Relaxed point defects in Zn2SnGeAs4 (I-4)

Each is one defect in a periodic cell, named by the atoms that it adds and removes. Nearby atoms may have rearranged, and its site needn't be the most stable one. Unless it was free, the lattice is the bulk crystal's, which may come from another functional.

Zn in place of one Ge atom (As24Ge5Sn6Zn13, charge -2), relaxed in r2SCAN:
48
Lattice="2.8841 -8.6522 -5.7471 2.8841 8.6522 -5.7471 8.6522 -2.8841 5.7471" pbc="T T T"
Zn 5.805 -2.896 -8.572
Zn 5.753 2.882 -8.587
As 7.305 -4.271 -7.257
As 4.245 -1.511 -7.266
As 10.011 -1.515 -7.252
As 7.289 1.496 -7.221
As 4.241 4.274 -7.208
Sn 5.793 -5.707 -5.767
Zn 8.583 -2.885 -5.756
Zn 2.886 -2.884 -5.746
Sn 5.707 0.018 -5.725
Sn 11.521 -0.001 -5.749
Zn 2.883 2.819 -5.736
As 7.272 -7.29 -4.278
As 10.048 -4.253 -4.306
As 7.256 -1.499 -4.252
As 13.038 -1.525 -4.253
As 10.012 1.516 -4.251
As 4.276 7.281 -4.256
As 4.244 -4.257 -4.234
As 4.271 1.536 -4.247
As 7.266 4.235 -4.24
Ge 5.768 -8.64 -2.874
Zn 8.67 -5.762 -2.916
Ge 5.755 -2.864 -2.877
Ge 11.525 -2.909 -2.886
Zn 2.895 0.023 -2.942
Zn 5.768 2.878 -2.866
Ge 11.529 2.868 -2.862
Zn 8.646 5.729 -2.908
Zn 8.619 -0.001 -2.828
As 10.176 -7.156 -1.506
As 7.14 -4.39 -1.533
As 10.171 -1.397 -1.528
As 4.404 -1.35 -1.506
As 1.385 1.382 -1.485
As 7.13 1.379 -1.512
As 10.166 4.365 -1.484
Zn 5.76 -5.707 0.012
Sn 2.949 -2.893 0.023
Sn 8.647 -2.887 -0.008
Zn 0.007 -0.009 -0.003
Zn 5.837 0.002 -0.006
Sn 8.649 2.803 -0.017
As 10.139 -4.418 1.495
As 7.164 -1.378 1.525
As 10.196 1.36 1.51
Ge 8.684 -0.004 2.878

Zn in place of one Ge atom (As24Ge5Sn6Zn13, charge -1, atomic moments summing to 0.6 μB), relaxed in r2SCAN:
48
Lattice="2.8841 -8.6522 -5.7471 2.8841 8.6522 -5.7471 8.6522 -2.8841 5.7471" pbc="T T T"
Zn 5.809 -2.901 -8.584
Zn 5.757 2.882 -8.587
As 4.241 -1.52 -7.263
As 7.315 -4.276 -7.239
As 10.007 -1.519 -7.246
As 7.292 1.503 -7.218
As 4.238 4.27 -7.209
Sn 5.788 -5.718 -5.763
Zn 8.592 -2.881 -5.752
Sn 11.525 -0.003 -5.758
Zn 2.884 -2.885 -5.746
Sn 5.707 0.021 -5.745
Zn 2.884 2.823 -5.741
As 7.272 -7.292 -4.265
As 10.042 -4.254 -4.293
As 7.247 -1.493 -4.25
As 10.011 1.515 -4.254
As 4.276 7.273 -4.251
As 4.24 -4.257 -4.233
As 13.042 -1.52 -4.249
As 4.265 1.523 -4.236
As 7.271 4.246 -4.23
Ge 5.766 -8.643 -2.874
Zn 8.669 -5.767 -2.91
Ge 5.752 -2.868 -2.882
Ge 11.53 -2.904 -2.897
Zn 2.887 0.019 -2.932
Zn 5.772 2.881 -2.899
Ge 11.529 2.868 -2.874
Zn 8.619 0.008 -2.85
As 10.178 -7.151 -1.503
As 7.137 -4.393 -1.532
As 10.17 -1.39 -1.523
As 4.407 -1.348 -1.503
As 1.379 1.377 -1.481
As 7.119 1.378 -1.494
As 10.176 4.37 -1.485
Zn 5.76 -5.704 0.008
Sn 2.947 -2.894 0.009
Sn 8.646 -2.89 -0.018
Zn 0.007 -0.008 -0.001
Zn 5.829 -0.002 0.001
Sn 8.654 2.818 -0.022
As 10.142 -4.415 1.498
As 7.168 -1.382 1.525
As 10.198 1.357 1.515
Zn 5.766 -2.914 2.843
Ge 8.681 -0.003 2.876
